Relaxed structures: Pm-3m YB6(111) on Fm-3m BaTe(100)

5 cells of YB6(111) on 6 of BaTe(100), with [1-21] along [011]; the film is strained by +3.1% and −0.8% in the plane and −1.1% along its normal. The learned potential PET-MAD placed the film on the substrate, for up to three pairs of terminations. DFT then relaxed up to 6 Å on each side of the interface, with the rest of the substrate held and the rest of the film rigid, and the same atoms of each slab alone.

The interface (150 B, 36 Ba, 36 Te and 25 Y atoms), relaxed in r2SCAN+rVV10:
247
Lattice="-9.9285 0 0 -4.9642 -14.8927 0 0 0 43.2" pbc="T T F"
Te -14.888 -14.888 6.561
Te -9.924 -14.888 6.561
Ba -12.404 -12.408 6.641
Ba -7.44 -12.408 6.641
Te -9.924 -9.924 6.561
Te -4.959 -9.924 6.561
Ba -12.404 -7.443 6.641
Ba -7.44 -7.443 6.641
Te -9.924 -4.959 6.561
Te -4.959 -4.959 6.561
Ba -7.44 -2.479 6.641
Ba -2.476 -2.479 6.641
Ba -14.886 -14.887 10.042
Ba -9.922 -14.887 10.042
Ba -9.922 -9.923 10.042
Ba -4.958 -9.923 10.042
Ba -9.922 -4.959 10.042
Ba -4.958 -4.959 10.042
Te -12.407 -12.404 10.062
Te -7.442 -12.404 10.062
Te -12.407 -7.44 10.062
Te -7.442 -7.44 10.062
Te -7.442 -2.476 10.062
Te -2.478 -2.476 10.062
Ba -12.411 -12.411 13.564
Ba -7.446 -12.411 13.564
Te -9.929 -9.928 13.564
Te -4.964 -9.928 13.564
Ba -7.446 -7.446 13.564
Ba -2.482 -7.446 13.564
Te -9.929 -4.964 13.564
Te -4.964 -4.964 13.564
Ba -7.446 -2.482 13.564
Ba -2.482 -2.482 13.564
Te -4.964 0 13.564
Te 0 0 13.564
Te -12.411 -12.411 17.074
Te -7.446 -12.411 17.074
Ba -9.929 -9.928 17.074
Ba -4.964 -9.928 17.074
Te -7.446 -7.446 17.074
Te -2.482 -7.446 17.074
Ba -9.929 -4.964 17.074
Ba -4.964 -4.964 17.074
Te -7.446 -2.482 17.074
Te -2.482 -2.482 17.074
Ba -4.964 0 17.074
Ba 0 0 17.074
Ba -7.462 -12.417 20.542
Te -4.967 -9.941 20.496
Te -0.003 0.001 20.497
Ba -12.355 -12.416 20.57
Te -9.897 -9.93 20.636
Ba -12.387 -7.473 20.594
Ba -7.449 -7.441 20.567
Te -9.923 -4.966 20.592
Te -4.96 -4.973 20.592
Ba -7.423 -2.467 20.594
Ba -2.486 -2.499 20.567
Te -4.933 -0.01 20.637
Ba -5.002 -14.857 23.902
Ba -5 -9.986 23.9
Te -12.408 -12.421 24.011
Te -7.394 -12.422 24.03
Te -12.451 -7.662 24.083
Te -7.438 -7.361 24.062
Ba -9.91 -4.966 24.103
Ba -4.947 -4.984 24.102
Te -2.473 -2.592 24.062
Te -7.489 -2.291 24.087
Ba -9.844 -14.854 24.273
Ba -9.843 -9.991 24.27
B -11.671 -12.423 26.425
B -10.222 -13.214 26.777
B -10.214 -11.641 26.776
B -11.601 -6.503 26.796
B -6.641 -3.45 26.785
B -5.192 -14.639 26.873
B -5.184 -10.202 26.874
B -6.622 -9.462 26.872
B -5.253 -8.613 26.885
B -10.216 -7.329 26.863
B -10.157 -5.748 26.878
B -5.2 -4.207 26.875
B -5.253 -2.626 26.859
B -10.225 -1.336 26.888
B -1.666 -0.485 26.873
Y -7.533 -12.443 27.202
Y -7.493 -6.856 27.216
Y -2.537 -3.089 27.217
Y -12.479 -9.095 27.265
Y -7.518 -0.851 27.265
B -4.549 -13.278 27.473
B -12.972 -12.423 27.459
B -4.549 -11.565 27.477
B -9.565 -8.647 27.532
B -4.605 -7.269 27.528
B -4.588 -5.551 27.532
B -9.55 -4.4 27.529
B -9.575 -2.679 27.529
B -4.607 -1.312 27.537
B -9.601 -14.475 27.559
B -9.591 -10.377 27.554
B -8.074 -9.512 27.563
B -3.095 -6.421 27.567
B -8.061 -3.527 27.563
B -3.118 -0.443 27.565
B -13.489 -13.299 28.922
B -5.076 -12.424 28.93
B -13.485 -11.545 28.919
B -8.598 -14.49 29.009
B -8.595 -10.353 29.007
B -10.103 -9.471 28.968
B -8.593 -8.61 29.004
B -3.635 -7.306 29.004
B -5.132 -6.44 28.964
B -3.623 -5.555 28.985
B -8.585 -4.389 28.986
B -10.096 -3.511 28.964
B -8.598 -2.641 28.999
B -3.63 -1.339 29.013
B -5.143 -0.487 28.974
Y -10.65 -12.423 29.411
Y -10.766 -6.297 29.534
Y -5.784 -3.567 29.531
Y -5.839 -9.596 29.556
Y -0.898 -0.346 29.553
B -12.935 -14.528 29.879
B -7.954 -13.292 29.908
B -6.416 -12.423 29.904
B -7.955 -11.55 29.91
B -12.932 -10.317 29.877
B -11.434 -9.431 29.91
B -3.018 -8.55 29.905
B -7.973 -7.37 29.903
B -6.465 -6.477 29.907
B -7.978 -5.608 29.899
B -3.014 -4.338 29.897
B -1.5 -3.475 29.909
B -3.01 -2.578 29.911
B -7.985 -1.4 29.902
B -6.473 -0.524 29.912
B -11.949 -14.522 31.319
B -6.957 -13.297 31.334
B -8.467 -12.421 31.332
B -6.957 -11.546 31.333
B -11.947 -10.322 31.319
B -3.531 -9.456 31.307
B -11.948 -8.564 31.328
B -6.978 -7.349 31.329
B -8.487 -6.472 31.319
B -6.98 -5.593 31.326
B -2.016 -4.357 31.329
B -3.521 -3.477 31.323
B -2.012 -2.601 31.332
B -6.986 -1.387 31.329
B -8.496 -0.498 31.307
Y -4.184 -12.425 31.803
Y -9.149 -9.447 31.803
Y -4.184 -6.468 31.803
Y -9.149 -3.49 31.803
Y -4.184 -0.511 31.803
B -6.361 -14.523 32.235
B -11.325 -13.3 32.235
B -11.325 -11.544 32.235
B -6.361 -10.322 32.235
B -6.361 -8.566 32.235
B -11.325 -7.343 32.235
B -11.325 -5.587 32.235
B -6.361 -4.364 32.235
B -6.361 -2.609 32.235
B -1.397 -1.386 32.235
B -9.824 -12.421 32.252
B -4.86 -9.443 32.252
B -9.824 -6.464 32.252
B -4.86 -3.486 32.252
B -9.824 -0.507 32.252
B -11.852 -12.419 33.644
B -6.888 -9.44 33.644
B -11.852 -6.462 33.644
B -6.888 -3.483 33.644
B -1.923 -0.505 33.644
B -5.363 -14.51 33.654
B -10.33 -13.312 33.652
B -10.327 -11.532 33.654
B -5.365 -10.334 33.652
B -5.363 -8.553 33.654
B -10.33 -7.355 33.652
B -10.327 -5.575 33.654
B -5.365 -4.377 33.652
B -5.363 -2.596 33.654
B -10.33 -1.398 33.652
Y -7.453 -12.46 34.054
Y -12.417 -9.481 34.054
Y -7.453 -6.503 34.054
Y -2.489 -3.524 34.054
Y -7.453 -0.545 34.054
B -9.712 -14.529 34.562
B -4.744 -13.294 34.563
B -13.185 -12.42 34.585
B -4.748 -11.551 34.562
B -9.708 -10.316 34.563
B -8.221 -9.441 34.585
B -9.712 -8.572 34.562
B -4.744 -7.337 34.563
B -3.257 -6.462 34.585
B -4.748 -5.594 34.562
B -9.708 -4.358 34.563
B -8.221 -3.484 34.585
B -9.712 -2.615 34.562
B -4.744 -1.38 34.563
B -3.257 -0.505 34.585
B -8.742 -14.538 36.036
B -13.703 -13.278 36.034
B -5.267 -12.421 36.014
B -13.707 -11.56 36.036
B -8.739 -10.299 36.034
B -10.231 -9.443 36.014
B -8.742 -8.581 36.036
B -3.774 -7.32 36.034
B -5.267 -6.464 36.014
B -3.778 -5.603 36.036
B -8.739 -4.342 36.034
B -10.231 -3.486 36.014
B -8.742 -2.624 36.036
B -3.774 -1.363 36.034
B -5.267 -0.507 36.014
Y -10.804 -12.431 36.15
Y -5.84 -9.452 36.15
Y -10.804 -6.474 36.15
Y -5.84 -3.495 36.15
Y -0.876 -0.517 36.15
B -13.062 -14.595 36.713
B -8.101 -13.22 36.719
B -6.708 -12.425 36.713
B -8.098 -11.616 36.713
B -13.065 -10.242 36.719
B -11.673 -9.446 36.713
B -3.134 -8.638 36.713
B -8.101 -7.263 36.719
B -6.708 -6.468 36.713
B -8.098 -5.659 36.713
B -3.137 -4.285 36.719
B -1.744 -3.489 36.713
B -3.134 -2.68 36.713
B -8.101 -1.306 36.719
B -6.708 -0.511 36.713

The strained slab of Pm-3m YB6(111) alone (150 B and 25 Y atoms), relaxed in r2SCAN+rVV10:
175
Lattice="-9.9285 0 0 -4.9642 -14.8927 0 0 0 23.04" pbc="T T F"
B -5.163 -14.615 6.522
B -10.135 -13.225 6.512
B -10.131 -11.631 6.512
B -5.165 -10.232 6.524
B -5.169 -8.636 6.521
B -10.134 -7.286 6.517
B -10.118 -5.691 6.522
B -5.161 -4.267 6.519
B -5.168 -2.672 6.515
B -10.139 -1.319 6.52
B -11.543 -12.425 6.552
B -6.576 -9.434 6.564
B -11.536 -6.482 6.561
B -6.574 -3.471 6.557
B -1.614 -0.516 6.563
Y -7.501 -12.434 7.112
Y -12.447 -9.397 7.106
Y -7.481 -6.556 7.109
Y -2.522 -3.405 7.112
Y -7.478 -0.558 7.105
B -9.516 -14.533 7.25
B -4.55 -13.29 7.241
B -4.552 -11.559 7.241
B -9.512 -10.321 7.247
B -9.514 -8.599 7.248
B -4.548 -7.315 7.242
B -4.547 -5.588 7.244
B -9.509 -4.366 7.244
B -9.516 -2.639 7.241
B -4.548 -1.362 7.248
B -12.972 -12.424 7.298
B -8.005 -9.456 7.308
B -3.038 -6.457 7.303
B -8.004 -3.494 7.302
B -3.042 -0.501 7.308
B -8.566 -14.517 8.73
B -13.527 -13.299 8.726
B -5.104 -12.425 8.684
B -13.529 -11.543 8.722
B -8.566 -10.33 8.734
B -10.069 -9.454 8.687
B -8.566 -8.576 8.733
B -3.601 -7.334 8.73
B -5.103 -6.46 8.684
B -3.599 -5.576 8.723
B -8.563 -4.369 8.727
B -10.067 -3.492 8.684
B -8.566 -2.612 8.725
B -3.602 -1.378 8.737
B -5.105 -0.507 8.688
Y -10.747 -12.394 9.247
Y -5.793 -9.467 9.266
Y -10.758 -6.422 9.257
Y -5.805 -3.477 9.252
Y -0.824 -0.416 9.268
B -6.432 -12.426 9.646
B -12.921 -10.325 9.646
B -11.402 -9.446 9.645
B -6.434 -6.47 9.644
B -2.99 -4.361 9.648
B -1.469 -3.483 9.645
B -7.957 -1.392 9.649
B -6.436 -0.511 9.646
B -12.919 -14.518 9.651
B -7.953 -13.305 9.654
B -7.955 -11.543 9.657
B -2.994 -8.558 9.653
B -7.955 -7.353 9.653
B -7.955 -5.587 9.651
B -2.991 -2.597 9.658
B -11.915 -14.524 11.071
B -6.948 -13.299 11.075
B -8.457 -12.424 11.069
B -6.949 -11.547 11.074
B -11.917 -10.321 11.071
B -3.496 -9.445 11.064
B -11.915 -8.568 11.072
B -6.949 -7.342 11.073
B -8.459 -6.466 11.065
B -6.95 -5.59 11.071
B -1.986 -4.361 11.071
B -3.494 -3.485 11.066
B -1.985 -2.609 11.073
B -6.952 -1.386 11.072
B -8.46 -0.506 11.065
Y -4.157 -12.426 11.543
Y -9.122 -9.448 11.543
Y -4.157 -6.469 11.543
Y -9.122 -3.491 11.543
Y -4.157 -0.512 11.543
B -6.334 -14.524 11.975
B -11.298 -13.301 11.974
B -9.798 -12.422 11.992
B -11.298 -11.545 11.975
B -6.334 -10.322 11.974
B -4.833 -9.444 11.992
B -6.334 -8.567 11.975
B -11.298 -7.344 11.974
B -9.798 -6.465 11.992
B -11.298 -5.588 11.975
B -6.334 -4.365 11.974
B -4.833 -3.487 11.992
B -6.334 -2.61 11.975
B -1.37 -1.387 11.974
B -9.798 -0.508 11.992
B -5.336 -14.511 13.393
B -10.303 -13.313 13.392
B -11.825 -12.42 13.384
B -10.3 -11.533 13.393
B -5.339 -10.335 13.392
B -6.861 -9.441 13.384
B -5.336 -8.554 13.393
B -10.303 -7.356 13.392
B -11.825 -6.463 13.384
B -10.3 -5.576 13.393
B -5.339 -4.378 13.392
B -6.861 -3.484 13.384
B -5.336 -2.597 13.393
B -10.303 -1.399 13.392
B -1.896 -0.506 13.384
Y -7.426 -12.46 13.793
Y -12.391 -9.482 13.793
Y -7.426 -6.503 13.793
Y -2.462 -3.525 13.793
Y -7.426 -0.546 13.793
B -9.685 -14.53 14.302
B -4.717 -13.295 14.303
B -13.158 -12.42 14.324
B -4.721 -11.552 14.302
B -9.681 -10.316 14.303
B -8.194 -9.442 14.324
B -9.685 -8.573 14.302
B -4.717 -7.338 14.303
B -3.23 -6.463 14.324
B -4.721 -5.595 14.302
B -9.681 -4.359 14.303
B -8.194 -3.485 14.324
B -9.685 -2.616 14.302
B -4.717 -1.381 14.303
B -3.23 -0.506 14.324
B -8.716 -14.539 15.775
B -13.676 -13.278 15.773
B -5.24 -12.422 15.754
B -13.68 -11.561 15.775
B -8.712 -10.3 15.773
B -10.205 -9.444 15.754
B -8.716 -8.582 15.775
B -3.747 -7.321 15.773
B -5.24 -6.465 15.754
B -3.751 -5.604 15.775
B -8.712 -4.343 15.773
B -10.205 -3.487 15.754
B -8.716 -2.625 15.775
B -3.747 -1.364 15.773
B -5.24 -0.508 15.754
Y -10.778 -12.432 15.889
Y -5.813 -9.453 15.889
Y -10.778 -6.475 15.889
Y -5.813 -3.496 15.889
Y -0.849 -0.518 15.889
B -13.035 -14.596 16.452
B -8.074 -13.221 16.458
B -6.682 -12.426 16.453
B -8.071 -11.617 16.452
B -13.039 -10.243 16.458
B -11.646 -9.447 16.453
B -3.107 -8.639 16.452
B -8.074 -7.264 16.458
B -6.682 -6.469 16.453
B -8.071 -5.66 16.452
B -3.11 -4.285 16.458
B -1.717 -3.49 16.453
B -3.107 -2.681 16.452
B -8.074 -1.307 16.458
B -6.682 -0.512 16.453
